Relaxed surfaces of Pd3S2Se (P42/mmc)

Miller indices refer to the conventional cell with roughly a = 3.5 Å, c = 18.8 Å. A slab's termination, or an adsorbate's site, needn't be the most stable one. Unless it was free, the lattice is the bulk crystal's, which may come from another functional.

A (103) slab (24 Pd, 16 S and 8 Se atoms), relaxed in r2SCAN+rVV10:
48
Lattice="3.5241 0 0 0 21.6309 0 0 0 25.0872" pbc="T T F"
Se 0 2.262 7.181
S 0 9.376 7.331
S 0 16.776 7.311
Pd 0 0.033 7.975
Pd 0 14.677 8.047
Pd 0 7.27 8.084
Pd 1.762 3.599 8.199
Pd 1.762 10.663 8.167
Pd 1.762 18.033 8.176
Se 0 12.272 8.647
S 0 19.443 8.74
S 0 5.021 8.777
Se 0 0.685 10.24
S 0 15.162 10.244
S 0 7.827 10.257
Pd 1.762 9.24 10.81
Pd 1.762 2.194 10.894
Pd 1.762 16.536 10.888
Pd 0 5.636 11.022
Pd 0 12.959 10.988
Pd 0 20.003 10.997
Se 0 10.648 11.71
S 0 3.451 11.774
S 0 17.803 11.77
S 0 6.123 13.313
S 0 13.402 13.318
Se 0 20.557 13.377
Pd 0 3.938 14.065
Pd 0 11.202 14.091
Pd 0 18.246 14.099
Pd 1.762 7.38 14.193
Pd 1.762 14.669 14.199
Pd 1.762 0.334 14.278
S 0 1.747 14.83
Se 0 8.889 14.847
S 0 16.043 14.843
S 0 4.554 16.311
S 0 11.762 16.347
Se 0 18.933 16.44
Pd 1.762 5.975 16.888
Pd 1.762 13.172 16.911
Pd 1.762 20.542 16.92
Pd 0 2.304 17.004
Pd 0 16.528 17.04
Pd 0 9.542 17.112
S 0 0.198 17.757
S 0 14.429 17.777
Se 0 7.312 17.906

A (001) slab (12 Pd, 8 S and 4 Se atoms), relaxed in r2SCAN+rVV10 with the first 12 atoms held:
24
Lattice="4.9838 0 0 0 4.9838 0 0 0 31.49" pbc="T T F"
S 0 0 11.722
S 2.492 2.492 11.722
Pd 3.738 1.246 13.253
Pd 1.246 3.738 13.253
Se 0 0 14.914
Se 2.492 2.492 14.914
Pd 1.246 1.246 16.576
Pd 3.738 3.738 16.576
S 0 0 18.107
S 2.492 2.492 18.107
Pd 3.738 1.246 19.632
Pd 1.246 3.738 19.632
S 0.736 0.309 8.021
Pd 0.12 3.112 8.261
Pd 3.557 0.76 8.378
S 2.46 2.782 8.595
Pd 1.372 1.213 10.127
Pd 3.491 3.961 10.302
S 4.957 0.028 21.163
S 2.52 2.465 21.163
Pd 1.245 1.247 22.675
Pd 3.74 3.737 22.675
Se 4.603 0.381 24.328
Se 2.875 2.109 24.327

A (102) slab (48 Pd, 32 S and 16 Se atoms), relaxed in r2SCAN+rVV10 with the first 38 atoms held:
96
Lattice="7.0481 0 0 0 20.1445 0 0 0 27.533" pbc="T T F"
S 0 9.035 11.556
S 3.524 9.035 11.556
Pd 0 14.199 11.604
Pd 3.524 14.199 11.604
S 0 19.107 11.556
S 3.524 19.107 11.556
Pd 1.762 10.47 12.092
Pd 5.286 10.47 12.092
Se 0 1.954 12.673
Se 3.524 1.954 12.673
Pd 0 6.99 12.673
Pd 3.524 6.99 12.673
Se 0 12.026 12.673
Se 3.524 12.026 12.673
Pd 1.762 3.51 13.254
Pd 5.286 3.51 13.254
Pd 0 19.925 13.743
Pd 3.524 19.925 13.743
S 0 4.945 13.79
S 3.524 4.945 13.79
S 0 15.017 13.79
S 3.524 15.017 13.79
Pd 1.762 16.446 14.324
Pd 5.286 16.446 14.324
S 0 7.802 14.857
S 3.524 7.802 14.857
Pd 0 12.966 14.905
Pd 3.524 12.966 14.905
S 0 17.874 14.857
S 3.524 17.874 14.857
Pd 1.762 9.237 15.393
Pd 5.286 9.237 15.393
Se 0 0.721 15.975
Se 3.524 0.721 15.975
Pd 0 5.757 15.975
Pd 3.524 5.757 15.975
Se 0 10.793 15.975
Se 3.524 10.793 15.975
S 0.047 17.228 7.213
S 3.477 17.228 7.213
Pd 1.762 18.671 7.811
Pd 5.286 18.488 7.963
Pd 5.286 1.648 8.146
Pd 1.762 1.454 8.215
S 3.623 20.134 8.312
S 6.949 20.134 8.312
S 3.541 10.108 8.406
S 7.031 10.108 8.406
Pd 0.229 15.366 8.404
Pd 3.295 15.366 8.404
Se 0.037 3.15 9.096
Se 3.487 3.15 9.096
Pd 1.762 11.47 9.099
Pd 5.286 11.513 9.051
Se 0.024 13.127 9.398
Se 3.5 13.127 9.398
Pd 3.587 8.151 9.487
Pd 6.986 8.151 9.487
Pd 5.286 4.588 10.221
Pd 1.762 4.654 10.209
Pd 3.556 1 10.415
Pd 7.016 1 10.415
S 0.01 16.237 10.489
S 3.514 16.237 10.489
S 3.542 6.067 10.555
S 7.031 6.067 10.555
Pd 1.762 17.696 10.942
Pd 5.286 17.696 10.896
Pd 1.762 2.27 16.598
Pd 5.286 2.275 16.58
S 3.526 3.721 17.018
S 7.047 3.721 17.018
S 0.015 13.854 17.049
S 3.509 13.854 17.049
Pd 3.537 18.679 17.106
Pd 7.035 18.679 17.106
Pd 1.762 15.34 17.398
Pd 5.286 15.313 17.422
S 3.542 6.713 18.103
S 7.031 6.713 18.103
Pd 0.115 11.758 18.122
Pd 3.409 11.758 18.122
S 3.531 16.647 18.145
S 7.041 16.647 18.145
Pd 5.286 8.225 18.437
Pd 1.762 8.18 18.476
Pd 3.617 4.574 19.094
Pd 6.956 4.574 19.094
Pd 1.762 1.222 19.343
Pd 5.286 1.2 19.345
Se 0.018 9.683 19.252
Se 3.506 9.683 19.252
Se 0.008 19.628 19.329
Se 3.516 19.628 19.329
S 3.538 2.575 20.07
S 7.034 2.575 20.07

A (116) slab (36 Pd, 24 S and 12 Se atoms), relaxed in r2SCAN+rVV10:
72
Lattice="4.9838 0 0 0 24.0763 0 0 0 24.156" pbc="T T F"
Se 0.042 11.034 7.14
Se 2.45 23.072 7.14
S 0.022 2.968 7.33
S 2.271 6.925 7.276
S 2.47 15.006 7.33
S 0.221 18.963 7.276
Pd 0.905 8.817 7.516
Pd 1.587 20.855 7.516
Pd 0.966 0.929 7.612
Pd 1.365 4.865 7.607
Pd 1.526 12.967 7.612
Pd 1.127 16.903 7.607
Pd 3.695 7.501 9.027
Pd 3.781 19.539 9.027
Pd 3.626 3.532 9.114
Se 2.47 9.573 9.121
Pd 3.712 11.665 9.098
Pd 3.849 15.571 9.114
Se 0.022 21.611 9.121
Pd 3.763 23.703 9.098
S 2.463 1.519 9.193
S 4.858 5.476 9.181
S 0.029 13.558 9.193
S 2.618 17.514 9.181
S 4.968 0.004 11.111
Pd 1.277 1.94 11.143
S 2.439 3.956 11.101
Pd 1.106 5.884 11.115
Se 4.93 8.023 11.087
S 2.507 12.042 11.111
Pd 1.215 13.978 11.143
S 0.053 15.995 11.101
Pd 1.386 17.922 11.115
Se 2.546 20.061 11.087
Pd 1.286 10.046 11.176
Pd 1.206 22.084 11.176
Pd 3.707 0.472 13.013
S 0.015 2.408 13.045
Pd 3.778 4.404 12.98
Pd 3.598 8.566 13.041
Pd 3.769 12.51 13.013
S 2.476 14.446 13.045
Pd 3.698 16.442 12.98
Pd 3.878 20.604 13.041
Se 2.438 6.427 13.069
S 4.931 10.494 13.055
Se 0.054 18.465 13.069
S 2.545 22.532 13.055
S 2.52 0.892 14.962
Se 4.962 4.877 15.035
S 2.366 8.974 14.975
Pd 1.134 10.918 15.042
S 4.955 12.93 14.962
Se 2.513 16.915 15.035
S 0.126 21.012 14.975
Pd 1.357 22.956 15.042
Pd 1.22 2.785 15.058
Pd 1.203 6.949 15.129
Pd 1.272 14.823 15.058
Pd 1.289 18.987 15.129
Pd 4.018 1.483 16.544
Pd 3.857 9.585 16.549
Pd 3.458 13.521 16.544
Pd 3.619 21.623 16.549
Pd 3.397 5.633 16.64
Pd 4.079 17.671 16.64
S 2.513 11.482 16.826
S 4.962 23.52 16.826
S 4.763 7.525 16.88
S 2.713 19.564 16.88
Se 2.534 3.416 17.016
Se 4.942 15.454 17.016

A (106) slab (60 Pd, 40 S and 20 Se atoms), relaxed in r2SCAN+rVV10 with the first 48 atoms held:
120
Lattice="7.0481 0 0 0 28.341 0 0 0 24.9718" pbc="T T F"
Pd 1.762 10.947 10.66
Pd 5.286 10.947 10.66
Pd 1.762 20.453 10.726
Pd 5.286 20.453 10.726
Pd 1.762 1.618 10.792
Pd 5.286 1.618 10.792
Pd 0 23.803 11.833
Pd 3.524 23.803 11.833
S 0 2.638 11.935
S 3.524 2.638 11.935
Pd 0 4.968 11.899
Pd 3.524 4.968 11.899
S 0 7.298 11.864
S 3.524 7.298 11.864
Se 0 12.054 11.899
Se 3.524 12.054 11.899
S 0 16.809 11.935
S 3.524 16.809 11.935
S 0 21.469 11.864
S 3.524 21.469 11.864
Se 0 26.224 11.899
Se 3.524 26.224 11.899
Pd 0 14.474 11.965
Pd 3.524 14.474 11.965
Pd 1.762 8.318 13.006
Pd 5.286 8.318 13.006
Pd 1.762 17.824 13.073
Pd 5.286 17.824 13.073
Pd 1.762 27.33 13.139
Pd 5.286 27.33 13.139
Pd 0 2.339 14.246
Pd 3.524 2.339 14.246
S 0 4.669 14.21
S 3.524 4.669 14.21
Se 0 9.424 14.246
Se 3.524 9.424 14.246
S 0 18.84 14.21
S 3.524 18.84 14.21
Pd 0 21.174 14.18
Pd 3.524 21.174 14.18
Se 0 23.595 14.246
Se 3.524 23.595 14.246
S 0 0.009 14.281
S 3.524 0.009 14.281
Pd 0 11.845 14.312
Pd 3.524 11.845 14.312
S 0 14.179 14.281
S 3.524 14.179 14.281
Se 0.017 3.006 7.225
Se 3.507 3.008 7.223
Se 4.077 17.248 7.175
Se 6.489 17.247 7.172
S 0.709 26.657 7.166
S 2.821 26.66 7.167
Pd 0.341 0.653 7.283
Pd 3.185 0.654 7.285
S 4.234 7.743 7.257
S 6.345 7.743 7.258
S 3.528 12.296 7.347
S 7.047 12.296 7.347
Pd 3.828 10.069 7.422
Pd 6.75 10.069 7.424
Pd 3.815 19.688 7.449
Pd 6.752 19.688 7.45
S 3.545 21.911 7.371
S 7.022 21.912 7.371
Pd 1.762 4.076 8.541
Pd 1.763 13.291 8.514
Pd 5.288 13.302 8.526
Pd 5.284 22.962 8.514
Pd 5.286 3.956 8.6
Pd 1.759 22.85 8.551
Se 7.039 14.622 9.55
S 0.036 24.06 9.525
S 3.484 24.061 9.52
Pd 0.235 26.409 9.48
Pd 3.289 26.407 9.479
Se 0.013 0.467 9.611
Se 3.511 0.464 9.614
S 3.559 5.169 9.584
S 7.013 5.166 9.589
Pd 3.739 7.516 9.562
Pd 6.834 7.514 9.565
S 3.541 9.817 9.631
S 7.031 9.814 9.635
Se 3.536 14.619 9.554
Pd 3.699 17.074 9.606
Pd 6.873 17.077 9.603
S 3.54 19.37 9.657
S 7.031 19.374 9.656
Pd 1.757 5.739 15.318
Pd 5.291 5.755 15.307
Pd 1.767 15.231 15.387
Pd 5.282 15.235 15.386
Pd 1.749 24.848 15.38
Pd 5.299 24.839 15.388
Pd 2.093 22.179 16.253
Pd 4.95 22.165 16.255
Pd 2.133 3.175 16.414
Pd 4.943 3.184 16.403
Pd 3.494 18.447 16.43
Pd 0.027 18.517 16.418
Pd 1.409 12.625 16.477
Pd 5.641 12.607 16.476
Pd 3.548 28.024 16.526
Pd 7.04 28.138 16.5
S 0.011 2.183 16.619
Pd 0.041 9.085 16.62
Pd 3.485 9.226 16.583
S 3.523 16.193 16.575
S 0.003 16.259 16.56
S 3.525 25.77 16.582
S 7.047 25.874 16.582
Se 0.003 6.693 16.693
Se 3.52 6.822 16.652
S 3.518 11.619 16.691
Se 0.003 21.008 16.714
S 3.547 1.785 17.406
S 0.012 11.203 17.449
Se 3.513 20.683 17.374
